Relaxed point defects in Hg3In2As4Se12 (P-42c)

Each is one defect in a periodic cell, named by the atoms that it adds and removes. Nearby atoms may have rearranged, and its site needn't be the most stable one. Unless it was free, the lattice is the bulk crystal's, which may come from another functional.

Se in place of one As atom (As15Hg12In8Se49, charge +1), loosely relaxed in r2SCAN+rVV10:
84
Lattice="0 11.2236 -10.293 11.2236 0 -10.293 -11.2236 0 -10.293" pbc="T T T"
In -0.018 8.491 -28.293
Se -1.779 9.976 -27.182
As 2.847 8.526 -25.771
As -2.743 8.383 -25.696
Se -4.353 10.083 -24.956
Se 1.249 9.499 -24.304
Hg -5.572 8.449 -23.207
In -2.726 11.205 -23.179
Hg 5.609 8.482 -23.126
Se -3.764 6.888 -22.067
Se -1.254 9.444 -22.041
Se -6.801 10.142 -21.357
Se 4.33 10.092 -21.372
Hg 5.604 5.621 -20.553
As 2.703 8.407 -20.64
Se -8.419 8.499 -20.57
As 2.831 2.751 -20.503
As -2.817 8.513 -20.517
As 8.396 8.509 -20.536
Se 1.138 4.37 -19.781
Se -1.144 6.879 -19.782
Se -1.743 1.237 -19.169
Se 1.716 9.982 -19.151
Se -4.318 3.73 -19.094
Se 4.313 7.465 -19.074
Se -9.416 10.04 -19.085
Se -6.803 7.508 -19.047
In -0.023 2.765 -18.031
Hg -2.726 5.584 -18.031
Hg 2.736 5.624 -17.987
In -0.014 8.484 -17.996
Se 4.321 3.752 -16.956
Se -4.425 7.364 -17.004
Se 6.874 7.43 -16.965
Se 1.662 1.233 -16.85
Se -6.856 3.768 -16.939
Se -1.814 9.949 -16.888
Se -10.041 6.904 -16.268
Se -1.142 4.356 -16.231
Se 1.13 6.894 -16.21
As -2.821 2.725 -15.495
As 2.816 8.519 -15.485
As 2.708 2.805 -15.398
Hg -5.627 5.583 -15.354
Hg 5.61 5.585 -15.441
As -2.819 8.373 -15.444
Se -6.874 1.152 -14.655
Se -4.412 10.065 -14.671
Se 4.332 1.133 -14.65
Se -1.244 1.736 -14.015
Se -3.752 4.326 -13.912
Se 7.454 4.325 -13.941
Se -7.47 6.898 -13.915
Se 3.778 6.9 -13.941
Se 1.28 9.454 -13.918
Hg 5.599 2.735 -12.882
Hg -5.627 2.764 -12.865
In -2.757 11.193 -12.925
In 2.729 0.021 -12.847
Se -7.454 4.352 -11.783
Se 3.784 4.363 -11.789
Se -3.778 6.877 -11.777
Se -1.272 9.447 -11.774
Se -9.965 1.755 -11.688
Se 1.258 1.808 -11.739
Se -4.394 1.079 -11.132
Se 6.875 1.111 -11.131
As -2.773 2.785 -10.356
As 8.501 2.79 -10.39
Hg 5.659 5.554 -10.308
As 2.836 2.741 -10.233
Se 1.167 4.381 -9.49
Se -1.115 6.904 -9.507
Se -1.728 1.24 -8.888
Se -4.332 3.761 -8.777
In 0.001 2.754 -7.737
Hg -2.716 5.616 -7.731
Hg 2.784 5.598 -7.709
Se 1.764 1.26 -6.616
Se -1.128 4.352 -5.952
As -2.817 2.727 -5.22
As 2.719 2.829 -5.113
Se -1.248 1.717 -3.745
In 2.743 0.052 -2.583

Se in place of one In atom (As16Hg12In7Se49, charge +1), loosely relaxed in r2SCAN+rVV10:
84
Lattice="0 11.2236 -10.293 11.2236 0 -10.293 -11.2236 0 -10.293" pbc="T T T"
In 0.002 8.48 -28.278
Se -1.826 9.966 -27.242
As -2.739 8.389 -25.707
Se -4.37 10.04 -24.92
Se 1.161 9.578 -24.483
Hg 5.614 8.53 -23.132
In -2.757 11.146 -23.126
Se -3.764 6.791 -22.115
Se -1.262 9.378 -22.013
Se 4.275 10.193 -21.459
Se -6.876 10.039 -21.412
As 2.711 8.463 -20.688
As -2.695 2.946 -20.636
As -2.852 8.413 -20.539
As 8.401 8.502 -20.447
Se 1.305 4.39 -20.001
Se -1.178 6.809 -19.731
Se 4.381 7.521 -19.182
Se 1.727 9.988 -19.152
Se -1.435 1.415 -19.135
Se -6.864 7.407 -19.094
Se -4.276 3.77 -19.027
Se -9.399 9.966 -19.036
Se -0.03 3.074 -18.059
Hg 2.806 5.676 -18.124
In -0.023 8.488 -18.03
Hg -2.746 5.647 -17.857
Se 1.51 1.505 -17.08
Se 4.326 3.795 -16.991
Se -6.84 3.793 -16.88
Se 6.868 7.4 -16.941
Se -4.408 7.473 -16.851
Se -1.807 9.955 -16.916
Se 1.163 6.833 -16.323
Se -10.077 6.845 -16.238
Se -1.277 4.497 -15.918
As 2.677 2.979 -15.451
As 2.823 8.448 -15.515
As -8.406 8.486 -15.518
As -2.885 2.773 -15.399
Hg 5.642 5.593 -15.373
As -2.745 8.428 -15.357
Hg -5.646 5.633 -15.308
Se 4.167 1.153 -14.78
Se -6.876 1.08 -14.67
Se -4.315 10.157 -14.579
Se -1.302 1.701 -13.976
Se 7.439 4.194 -13.959
Se 1.222 9.411 -14.039
Se 3.738 6.826 -13.937
Se -7.501 6.956 -13.856
Se -3.851 4.312 -13.788
In 2.603 0.038 -12.919
Hg 5.587 2.622 -12.887
Hg 5.61 8.397 -12.87
In 2.737 11.146 -12.911
Hg -5.632 2.6 -12.846
In -2.653 11.221 -12.824
Se -9.913 1.721 -11.77
Se 1.174 1.818 -11.764
Se 3.795 4.241 -11.789
Se -7.401 4.33 -11.839
Se -3.72 6.964 -11.82
Se -1.192 9.602 -11.49
Se -4.351 1.065 -11.04
Se 7 1.152 -10.997
As -2.726 2.779 -10.364
Hg -5.557 5.631 -10.353
As -8.311 2.682 -10.303
Hg 5.605 5.562 -10.316
As 2.726 8.395 -10.304
As 2.782 2.664 -10.228
Se 1.157 4.346 -9.495
Se -1.129 6.869 -9.47
Se -1.739 1.234 -8.847
Se -4.327 3.784 -8.826
In 0.023 2.727 -7.728
Hg -2.717 5.579 -7.705
Hg 2.763 5.571 -7.707
Se 1.813 1.255 -6.628
Se -1.124 4.312 -5.936
As -2.765 2.63 -5.238
As 2.743 2.8 -5.084
Se -1.177 1.723 -3.714

Hg in place of one Se atom (As16Hg13In8Se47, charge +2), loosely relaxed in r2SCAN+rVV10:
84
Lattice="0 11.2236 -10.293 11.2236 0 -10.293 -11.2236 0 -10.293" pbc="T T T"
In 0.082 8.45 -28.193
Se -1.72 9.909 -27.107
Se -4.374 9.973 -24.967
Se 1.316 9.601 -24.363
In -2.688 11.135 -23.304
Se -3.781 6.862 -22.082
Se -1.222 9.338 -22.113
Se -6.883 10.049 -21.352
Se 4.364 10.212 -21.441
As 2.746 8.536 -20.912
As -2.689 2.849 -20.576
Hg -5.629 5.603 -20.522
As -2.853 8.473 -20.535
As 2.737 2.651 -20.428
As 8.495 8.549 -20.386
Hg 0.669 10.622 -20.101
Se 1.053 4.331 -19.819
Se -1.176 6.917 -19.698
Se 4.181 7.508 -19.425
Se -6.911 7.419 -19.05
Se -1.8 1.273 -19.032
Se -4.314 3.814 -19.044
Se -9.41 9.975 -19.017
Hg 2.707 5.682 -18.181
In -0.03 8.778 -18.134
In -0.057 2.814 -17.948
Hg -8.45 5.585 -17.902
Hg -2.779 5.683 -17.912
Se 4.353 3.886 -17.131
Se 6.846 7.414 -17.123
Se 1.756 1.354 -16.871
Se -6.842 3.735 -16.856
Se -4.422 7.453 -16.805
Se -1.88 10.031 -16.837
Se 1.195 7.123 -16.484
Se -1.136 4.443 -16.147
Se -10.048 6.818 -16.107
As 2.773 2.995 -15.509
Hg 5.601 5.65 -15.518
As 8.426 8.278 -15.479
As -2.783 2.769 -15.444
As -8.329 8.424 -15.421
As 2.868 8.585 -15.45
Hg -5.613 5.566 -15.283
As -2.75 8.425 -15.321
Se 4.427 1.349 -14.726
Se -6.891 1.006 -14.628
Se -4.348 10.135 -14.566
Se -1.175 1.709 -14.035
Se 7.44 4.412 -13.984
Se 3.741 6.842 -13.993
Se 1.233 9.418 -13.945
Se -3.783 4.27 -13.796
Se -7.449 6.889 -13.745
In 2.89 0.113 -13.043
Hg -5.628 2.576 -12.864
Hg -5.499 8.458 -12.86
In 8.51 0.034 -12.789
Hg 5.66 2.851 -12.796
Hg 5.558 8.429 -12.837
In 2.699 11.183 -12.801
Se -10.003 1.743 -11.713
Se -7.456 4.198 -11.735
Se 3.671 4.259 -11.734
Se -3.698 6.938 -11.676
Se -1.234 9.481 -11.677
Se 1.306 1.49 -11.451
Se -4.247 0.984 -11.143
Se 6.884 1.203 -11.057
As -2.612 2.669 -10.459
Hg -5.422 5.318 -10.542
As 2.691 8.404 -10.282
As 2.909 2.731 -10.028
Se 1.158 4.299 -9.396
Se -1.04 6.894 -9.447
Se -4.169 3.613 -8.858
Se -1.657 1.12 -8.849
Hg -2.703 5.571 -7.782
In 0.016 2.681 -7.63
Se 1.846 1.118 -6.727
Se -1.146 4.311 -5.945
As -2.843 2.719 -5.167
As 2.729 2.672 -5.131
Se -1.257 1.796 -3.656

Hg in place of one Se atom (As16Hg13In8Se47, charge -2), relaxed in r2SCAN+rVV10:
84
Lattice="0 11.2236 -10.293 11.2236 0 -10.293 -11.2236 0 -10.293" pbc="T T T"
Se -1.692 9.934 -27.254
As -2.61 8.395 -25.712
Se -4.335 9.991 -25.07
Se 1.306 9.696 -24.59
In -2.663 11.096 -23.303
In -8.447 11.176 -23.073
Hg 5.416 8.54 -22.713
Se -1.2 9.252 -22.268
Se -3.786 6.812 -22.148
Se 4.404 10.575 -21.506
Se -6.79 9.958 -21.39
As -2.822 8.501 -20.681
As -2.718 2.965 -20.61
As 8.352 8.433 -20.556
As 2.685 2.717 -20.465
Hg 5.444 5.746 -19.97
Se 0.929 4.329 -19.92
As 3.035 8.214 -19.787
Se -1.245 6.943 -19.68
Se 1.486 9.979 -19.276
Se -9.437 9.934 -19.195
Se -1.88 1.287 -19.136
Se -4.366 3.845 -19.035
Se -6.879 7.392 -19.025
Hg 5.153 8.183 -18.4
Hg 2.513 6.102 -18.35
In -0.117 2.805 -18.067
In -11.156 8.413 -18.056
Hg -2.895 5.755 -17.928
In -0.193 8.661 -17.885
Se 4.058 4.065 -17.289
Se 1.679 1.334 -16.986
Se 7.163 7.185 -17.009
Se -2.069 10.075 -16.862
Se -6.788 3.773 -16.729
Se -4.483 7.456 -16.694
Se -10.056 6.82 -16.253
Se -1.241 4.372 -16.24
Se 0.842 6.97 -16.14
As 2.672 2.98 -15.599
Hg 5.512 5.463 -15.613
As -2.919 2.75 -15.504
As -8.324 8.415 -15.493
As 2.607 8.527 -15.531
As -8.419 2.712 -15.27
As -2.845 8.514 -15.226
Hg -5.664 5.632 -15.076
Se 4.387 1.371 -14.917
Se -6.773 1.089 -14.475
Se -4.516 10.106 -14.476
Se -1.256 1.635 -14.205
Se 7.458 4.352 -14.164
Se 3.755 6.887 -14.12
Se -3.725 4.268 -13.785
Se 1.222 9.424 -13.821
Se -7.581 6.917 -13.736
In 2.855 0.123 -13.068
Hg 5.587 2.81 -12.993
Hg 5.61 8.39 -12.986
In 8.297 0.052 -12.761
Hg -5.556 2.717 -12.583
Se 1.292 1.955 -12.085
Se 3.777 4.442 -11.857
Se -3.847 6.909 -11.821
Se -10.014 1.649 -11.719
Se -7.411 4.262 -11.645
Se -1.329 9.634 -11.61
Se -4.177 0.893 -11.112
Se 6.768 1.369 -11.061
As -2.519 2.535 -10.362
As 2.843 2.693 -10.447
Hg 5.608 5.602 -10.295
As 2.78 8.316 -10.341
Se -1.058 6.87 -9.616
Se 1.203 4.221 -9.434
Se -1.284 0.883 -9.108
Se -4.091 3.437 -8.805
Hg -2.456 5.293 -8.022
In 0.206 2.423 -7.722
Hg 2.817 5.464 -7.679
Se 2.046 1.079 -6.559
Se -0.992 4.1 -6.045
As -2.777 2.601 -5.263
Se -1.328 1.747 -3.59

Hg in place of one Se atom (As16Hg13In8Se47, charge -4), relaxed in r2SCAN+rVV10:
84
Lattice="0 11.2236 -10.293 11.2236 0 -10.293 -11.2236 0 -10.293" pbc="T T T"
In -0.003 8.52 -28.293
Se -1.499 10.256 -27.175
As -2.178 9.088 -25.203
Se -4.405 10.196 -25.187
Se 1.329 9.641 -24.369
In -2.185 10.98 -23.381
Hg 5.553 8.442 -22.75
Se -3.714 6.961 -22.228
Se -1.017 9.462 -21.541
Se -6.851 9.975 -21.496
Se 4.562 10.42 -21.426
As -2.75 3 -20.644
As 8.423 8.479 -20.624
As -2.836 8.481 -20.468
Hg 5.187 5.752 -20.441
Se 0.895 4.199 -19.973
As 3.066 8.018 -19.819
Se -1.34 6.747 -19.609
Se -4.515 3.848 -19.181
Se -1.985 1.337 -19.115
Se -6.849 7.411 -19.132
Se -9.37 9.939 -19.1
Se 1.661 9.831 -18.96
Hg 2.591 5.879 -18.402
Hg 5.165 7.981 -18.432
In -0.163 2.781 -18.042
Hg -8.416 5.601 -17.955
Hg -3.064 5.631 -17.882
In -0.14 8.414 -17.887
Se 4.152 3.908 -17.267
Se 7.143 7.372 -16.973
Se 1.595 1.336 -16.861
Se -1.996 9.916 -16.933
Se -6.88 3.788 -16.769
Se -4.57 7.416 -16.67
Se -1.324 4.368 -16.248
Se 0.944 6.729 -16.154
Se -10.073 6.886 -16.218
Hg 5.539 5.622 -15.779
As 2.704 2.975 -15.56
As 2.662 8.371 -15.617
As -8.341 8.442 -15.407
As -2.825 2.65 -15.346
As -8.519 2.754 -15.283
As -2.846 8.436 -15.275
Hg -5.712 5.538 -15.057
Se 4.345 1.298 -14.837
Se -6.899 1.06 -14.603
Se -4.438 10.106 -14.519
Se 7.386 4.399 -14.179
Se 3.828 6.87 -14.087
Se 1.183 9.336 -14.015
Se -1.092 1.982 -13.867
Se -3.831 4.195 -13.753
Se -7.565 6.896 -13.704
Hg 5.733 8.547 -13.208
Hg 5.598 2.837 -13.008
In 2.956 0.046 -12.9
In 8.411 0.089 -12.856
In 2.694 11.091 -12.921
Hg -5.569 2.461 -12.544
Se -7.626 3.947 -11.956
Se -3.595 6.936 -11.959
Se 3.717 4.404 -11.9
Se -10.184 1.367 -11.683
Se 1.368 1.722 -11.733
Se -1.221 9.765 -11.572
Se -3.999 0.78 -11.27
Se 6.817 1.343 -11.144
Hg 5.636 5.706 -10.518
As -2.53 2.55 -10.432
As 2.74 8.37 -10.359
As -8.634 2.54 -10.299
As 2.922 2.763 -10.283
Se 1.224 4.335 -9.463
Se -1.069 6.928 -9.531
Se -4.26 3.474 -9.07
Se -1.425 1.037 -8.932
Hg -2.959 5.474 -8.087
In 0.08 2.676 -7.711
Se 1.844 1.205 -6.588
Se -1.196 4.339 -6.136
As -2.847 2.72 -5.344
Se -1.314 1.826 -3.75

Hg in place of one Se atom (As16Hg13In8Se47, charge +1, atomic moments summing to 0.6 μB), loosely relaxed in r2SCAN+rVV10:
84
Lattice="0 11.2236 -10.293 11.2236 0 -10.293 -11.2236 0 -10.293" pbc="T T T"
In 0.051 8.459 -28.214
Se -1.715 9.927 -27.086
Se -4.36 9.998 -24.938
Se 1.337 9.615 -24.382
In -2.691 11.162 -23.247
Se -3.776 6.849 -22.086
Se -1.226 9.347 -22.109
Se -6.883 10.028 -21.359
Se 4.438 10.102 -21.443
As 2.839 8.359 -20.977
As -2.7 2.856 -20.572
As 2.775 2.7 -20.474
Hg -5.619 5.603 -20.535
As -2.844 8.475 -20.539
As 8.454 8.486 -20.456
Hg 0.856 10.573 -20.019
Se 1.075 4.352 -19.834
Se -1.163 6.937 -19.687
Se 4.262 7.498 -19.279
Se -6.911 7.406 -19.05
Se -1.786 1.281 -19.044
Se -4.316 3.818 -19.031
Se -9.413 9.964 -19.024
Hg 2.678 5.694 -18.14
In -0.018 8.84 -18.13
In -0.03 2.819 -17.974
Hg -8.461 5.577 -17.898
Hg -2.756 5.689 -17.919
Se 4.31 3.866 -17.09
Se 6.879 7.441 -17.081
Se 1.748 1.341 -16.866
Se -6.868 3.709 -16.871
Se -1.936 10.057 -16.901
Se -4.411 7.455 -16.827
Se 1.14 7.129 -16.462
Se -1.124 4.422 -16.159
Se -10.06 6.833 -16.132
As -2.761 2.738 -15.451
As 2.752 2.962 -15.464
Hg 5.601 5.647 -15.544
As -8.325 8.434 -15.463
As 2.841 8.577 -15.464
As 8.448 8.303 -15.433
As -2.743 8.459 -15.355
Hg -5.613 5.561 -15.321
Se 4.428 1.323 -14.711
Se -6.911 1.01 -14.633
Se -4.35 10.136 -14.567
Se -1.17 1.73 -13.981
Se 7.438 4.406 -14.007
Se 3.739 6.842 -14.009
Se 1.225 9.41 -13.935
Se -3.786 4.254 -13.847
Se -7.435 6.881 -13.819
In 2.959 0.037 -12.995
Hg -5.661 2.621 -12.867
Hg -5.46 8.407 -12.867
Hg 5.565 8.413 -12.851
In 8.5 0.03 -12.794
Hg 5.673 2.842 -12.809
In 2.699 11.176 -12.801
Se -7.458 4.256 -11.784
Se -10.001 1.706 -11.673
Se 3.685 4.251 -11.738
Se -3.671 6.844 -11.738
Se -1.23 9.524 -11.637
Se 1.37 1.42 -11.404
Se -4.303 1.031 -11.141
Se 6.879 1.204 -11.051
As -2.72 2.767 -10.451
Hg -5.578 5.534 -10.35
As 2.691 8.389 -10.283
As 2.941 2.731 -10.015
Se -1.055 6.881 -9.453
Se 1.175 4.292 -9.417
Se -1.72 1.206 -8.922
Se -4.281 3.691 -8.84
Hg -2.718 5.564 -7.778
In -0.008 2.667 -7.679
Se 1.812 1.111 -6.735
Se -1.14 4.3 -5.964
As -2.831 2.707 -5.177
As 2.7 2.666 -5.136
Se -1.261 1.815 -3.63

Hg in place of one Se atom (As16Hg13In8Se47, charge -1, atomic moments summing to 0.6 μB), loosely relaxed in r2SCAN+rVV10:
84
Lattice="0 11.2236 -10.293 11.2236 0 -10.293 -11.2236 0 -10.293" pbc="T T T"
Se -1.666 9.955 -27.211
As -2.647 8.406 -25.732
Se -4.359 10.007 -25.067
Se 1.318 9.704 -24.622
In -2.691 11.115 -23.296
In -8.456 11.172 -23.069
Hg 5.389 8.606 -22.819
Se -1.215 9.267 -22.278
Se -3.787 6.805 -22.155
Se 4.375 10.597 -21.526
Se -6.794 9.964 -21.394
As -2.832 8.5 -20.693
As -2.706 2.947 -20.606
As 2.641 2.691 -20.393
As 8.383 8.503 -20.425
Hg 5.563 5.502 -20.129
As 3.024 8.121 -19.961
Se 0.886 4.302 -19.876
Se -1.23 6.944 -19.712
Se -9.437 9.943 -19.19
Se 1.618 9.901 -19.234
Se -1.891 1.266 -19.121
Se -4.352 3.835 -19.037
Se -6.873 7.396 -19.032
Hg 5.154 8.051 -18.557
Hg 2.549 6.068 -18.394
In -0.169 2.797 -18.004
Hg -2.886 5.758 -17.956
In -11.128 8.425 -18.008
In -0.164 8.622 -17.91
Se 4.112 4.055 -17.328
Se 1.675 1.355 -16.964
Se 7.117 7.176 -17.027
Se -2.017 10.053 -16.853
Se -6.786 3.771 -16.744
Se -4.477 7.47 -16.729
Se -1.261 4.416 -16.21
Se -10.036 6.8 -16.24
Se 0.917 6.941 -16.188
As 2.705 3.003 -15.615
Hg 5.495 5.46 -15.576
As -2.952 2.813 -15.467
As -8.313 8.404 -15.503
As 2.65 8.519 -15.54
As -8.431 2.743 -15.279
As -2.829 8.485 -15.247
Hg -5.661 5.649 -15.125
Se 4.398 1.378 -14.923
Se -6.788 1.125 -14.463
Se -4.495 10.092 -14.499
Se -1.292 1.658 -14.203
Se 7.465 4.351 -14.159
Se 3.747 6.876 -14.102
Se 1.228 9.436 -13.869
Se -3.743 4.336 -13.734
Se -7.565 6.919 -13.726
In 2.829 0.16 -13.088
Hg 5.597 2.807 -12.99
Hg 5.611 8.387 -12.978
In 8.293 0.045 -12.753
Hg -5.588 2.746 -12.625
Se 1.264 1.983 -12.091
Se 3.782 4.436 -11.865
Se -10.005 1.671 -11.714
Se -1.375 9.521 -11.689
Se -7.438 4.29 -11.555
Se -3.978 6.935 -11.583
Se -4.205 0.944 -11.112
Se 6.772 1.356 -11.061
As 2.835 2.692 -10.461
As -2.522 2.568 -10.382
Hg 5.609 5.592 -10.29
As 2.779 8.321 -10.337
Se -1.062 6.89 -9.564
Se 1.199 4.237 -9.447
Se -1.352 0.939 -9.072
Se -4.077 3.449 -8.741
Hg -2.415 5.308 -7.936
In 0.214 2.462 -7.733
Hg 2.826 5.469 -7.697
Se 2.03 1.1 -6.548
Se -0.97 4.099 -6.004
As -2.766 2.597 -5.246
Se -1.323 1.735 -3.571

Hg in place of one In atom (As16Hg13In7Se48, charge -1), relaxed in r2SCAN+rVV10:
84
Lattice="0 11.2236 -10.293 11.2236 0 -10.293 -11.2236 0 -10.293" pbc="T T T"
In -0.016 8.508 -28.307
Se -1.781 9.978 -27.168
As 2.812 8.521 -25.795
As -2.73 8.396 -25.672
Se -4.35 10.081 -24.928
Se 1.249 9.488 -24.283
Hg -5.61 8.481 -23.147
Hg 5.61 8.486 -23.148
Se -3.784 6.882 -22.071
Se -1.264 9.454 -22.031
Se -6.885 10.092 -21.382
Se 4.333 10.09 -21.383
As -2.705 2.78 -20.634
Hg 5.591 5.615 -20.565
As 2.721 8.397 -20.636
As 2.792 2.782 -20.515
Hg -5.597 5.588 -20.536
As -2.834 8.5 -20.52
As 8.394 8.506 -20.534
Se 1.137 4.403 -19.832
Se -1.165 6.872 -19.778
Se -1.761 1.191 -19.216
Se -9.502 9.99 -19.177
Se -4.321 3.762 -19.064
Se -6.906 7.461 -19.085
Se 4.335 7.47 -19.072
Se 1.727 9.97 -19.15
Hg 2.715 5.576 -18.063
Hg 0.01 2.672 -18.001
In -0.012 8.465 -18.006
Hg -2.715 5.576 -17.948
Se 4.351 3.783 -16.955
Se 1.839 1.204 -16.868
Se -6.878 3.776 -16.927
Se 6.879 7.447 -16.935
Se -4.357 7.454 -16.95
Se -1.766 9.955 -16.873
Se -1.132 4.388 -16.188
Se -10.094 6.894 -16.246
Se 1.156 6.88 -16.239
As -2.789 2.764 -15.513
As 2.823 8.515 -15.504
As -8.492 2.825 -15.37
As 2.721 2.788 -15.411
Hg -5.593 5.618 -15.415
Hg 5.595 5.592 -15.441
As -2.746 8.382 -15.384
Se -6.875 1.135 -14.635
Se 4.386 1.148 -14.623
Se -4.353 10.079 -14.638
Se -1.231 1.749 -14.013
Se 1.25 9.499 -14.008
Se -3.777 4.325 -13.917
Se 7.46 4.344 -13.931
Se -7.462 6.907 -13.947
Se 3.77 6.907 -13.941
In -2.721 0.005 -12.882
In 2.753 0.024 -12.88
Hg -5.615 2.744 -12.854
Hg 5.609 2.747 -12.855
In -2.752 11.222 -12.856
Se -7.434 4.351 -11.808
Se 3.776 4.367 -11.791
Se -3.781 6.882 -11.783
Se -1.265 9.439 -11.765
Se -9.979 1.791 -11.74
Se 1.267 1.778 -11.738
Se -4.337 1.121 -11.094
Se 6.851 1.132 -11.109
As -2.716 2.81 -10.366
As 2.711 8.407 -10.359
As 2.837 2.744 -10.242
Se 1.142 4.355 -9.487
Se -1.145 6.885 -9.492
Se -1.729 1.241 -8.867
Se -4.319 3.762 -8.799
In 0.012 2.733 -7.719
Hg -2.748 5.616 -7.72
Hg 2.749 5.608 -7.705
Se 1.773 1.256 -6.584
Se -1.137 4.343 -5.953
As -2.831 2.731 -5.201
Se -1.255 1.731 -3.726
In 2.726 0.028 -2.558

As in place of one Hg atom (As17Hg11In8Se48, charge +3), loosely relaxed in r2SCAN+rVV10:
84
Lattice="0 11.2236 -10.293 11.2236 0 -10.293 -11.2236 0 -10.293" pbc="T T T"
In -0.028 8.56 -28.3
Se -1.958 9.998 -27.372
As -2.757 8.469 -25.716
As 2.758 8.509 -25.745
Se -4.309 10.153 -24.872
Se 1.204 9.361 -24.157
In -2.642 11.219 -23.124
Hg -5.51 8.559 -23.043
Se -3.725 6.933 -21.978
Se -1.183 9.595 -21.809
Se 4.384 10.03 -21.476
Se -6.903 10.197 -21.372
As 2.774 8.346 -20.769
Hg -5.615 5.612 -20.531
As -2.746 8.507 -20.386
As 2.91 2.703 -20.279
As 8.31 8.527 -20.259
Se -1.006 6.873 -19.79
Se 1.27 4.383 -19.646
Se -1.495 1.197 -19.465
Se -9.749 10.019 -19.481
Se 4.508 7.156 -19.407
Se -4.242 3.701 -19.127
Se -6.986 7.524 -19.126
Se 2.208 9.706 -18.922
Hg -2.64 5.542 -18.097
In 0.025 2.656 -18.006
In 0.157 8.411 -17.986
Hg 2.85 5.524 -17.783
Hg 8.369 5.696 -17.781
Se 1.949 1.213 -17.072
Se -6.936 3.783 -17.144
Se -4.289 7.438 -17.149
Se -1.627 9.95 -16.966
Se 4.516 3.77 -16.776
Se 6.701 7.449 -16.774
Se -1.079 4.292 -16.265
Se -10.147 6.931 -16.263
Se 1.252 6.851 -16.123
Hg -5.61 5.611 -15.706
As -2.702 8.365 -15.559
As -2.767 2.721 -15.457
As 2.752 2.75 -15.425
As 8.35 2.712 -15.308
As 2.866 8.513 -15.308
Hg 5.607 5.608 -15.084
Se -6.918 1.151 -14.807
Se -4.307 10.079 -14.817
Se 4.304 1.069 -14.577
Se -3.82 4.424 -14.037
Se -7.403 6.806 -14.043
Se -1.208 1.853 -13.884
Se 1.213 9.583 -13.943
Se 7.446 4.267 -13.68
Se 3.768 6.954 -13.683
Hg -5.524 2.644 -13.127
Hg -5.703 8.587 -13.136
In -8.442 0.102 -12.896
In -2.784 11.122 -12.904
In 2.637 0.005 -12.826
Hg 5.505 2.657 -12.746
Se -9.682 2.189 -11.883
Se -1.56 9.018 -11.888
Se -7.413 4.198 -11.721
Se 3.721 4.289 -11.684
Se -3.795 7.057 -11.728
Se 1.176 1.637 -11.522
Se -4.384 1.194 -11.181
Se 6.905 1.02 -11.08
As -5.608 5.616 -10.635
As 8.515 2.783 -10.49
As -2.776 2.878 -10.474
As 2.707 8.436 -10.495
As 2.738 2.717 -10.093
Se 1 4.353 -9.491
Se -1.279 6.837 -9.352
Se -4.511 4.066 -9.113
Se -2.214 1.518 -8.625
Hg 2.644 5.679 -7.801
In -0.16 2.81 -7.69
Se 1.623 1.276 -6.66
Se -1.257 4.373 -5.827
As 2.7 2.863 -5.256
Se -1.215 1.638 -3.659

As in place of one Hg atom (As17Hg11In8Se48, charge +1), relaxed in r2SCAN+rVV10:
84
Lattice="0 11.2236 -10.293 11.2236 0 -10.293 -11.2236 0 -10.293" pbc="T T T"
In 0.046 8.479 -28.314
Se -1.751 9.987 -27.261
Se -4.394 10.049 -25.042
Se 1.318 9.486 -24.262
In -2.752 11.161 -23.281
Hg 5.616 8.393 -23.12
Se -3.841 6.826 -22.173
Se -1.293 9.355 -22.197
Se -6.788 10.001 -21.388
Se 4.332 9.946 -21.285
As -2.816 2.92 -20.67
As -2.892 8.483 -20.671
As 2.555 8.381 -20.642
Hg -5.608 5.649 -20.526
As 8.382 8.465 -20.41
Se -1.187 6.945 -19.807
Se 1.408 4.435 -19.577
Se -1.672 1.326 -19.305
Se 1.648 10.04 -19.259
Se -9.472 9.959 -19.229
Se -4.335 3.819 -19.009
Se 4.132 7.128 -19.004
Se -6.871 7.462 -19.005
In -0.242 8.734 -18.074
In -0.011 2.729 -17.973
Hg -8.438 5.585 -17.963
Hg -2.718 5.682 -17.998
As 2.736 5.545 -17.745
Se 4.38 3.759 -17.143
Se 6.917 7.438 -17.108
Se -2.101 10.174 -17.033
Se 1.74 1.202 -16.87
Se -6.87 3.731 -16.879
Se -4.339 7.459 -16.86
Se -1.11 4.369 -16.238
Se -10.078 6.878 -16.222
Se 0.705 7.234 -16.161
As -2.801 2.734 -15.517
As 2.749 2.799 -15.461
Hg 5.616 5.716 -15.524
As 8.484 8.402 -15.5
As -8.366 8.464 -15.474
As 2.524 8.696 -15.497
Hg -5.574 5.583 -15.397
As -2.721 8.541 -15.395
As -8.503 2.805 -15.331
Se 4.408 1.174 -14.698
Se -6.911 1.111 -14.557
Se -4.417 10.105 -14.536
Se 3.636 6.925 -14.176
Se -1.23 1.689 -14.074
Se 7.402 4.348 -14.078
Se -3.722 4.31 -13.908
Se -7.458 6.837 -13.913
Se 1.174 9.512 -13.718
Hg 5.534 8.406 -13.002
Hg -5.536 2.68 -12.868
Hg 5.579 2.83 -12.879
In 2.833 0 -12.849
In 8.404 0.02 -12.767
In -8.471 0.034 -12.711
Se 1.35 1.816 -11.821
Se -7.366 4.317 -11.78
Se 3.777 4.454 -11.813
Se -3.745 6.862 -11.726
Se -1.328 9.528 -11.596
Se -9.9 1.788 -11.475
Se -4.274 1.06 -11.119
Se 6.768 1.222 -11.055
As -2.633 2.751 -10.433
As 2.886 2.79 -10.287
Hg -5.451 5.435 -10.289
As 2.783 8.346 -10.347
As -8.203 2.746 -10.146
Se 1.182 4.353 -9.472
Se -1.102 6.857 -9.491
Se -1.514 1.174 -9.059
Se -4.195 3.632 -8.762
In 0.08 2.687 -7.733
Hg -2.648 5.55 -7.709
Se 1.79 1.205 -6.529
Se -1.082 4.254 -5.943
As -2.775 2.646 -5.192
Se -1.293 1.8 -3.538
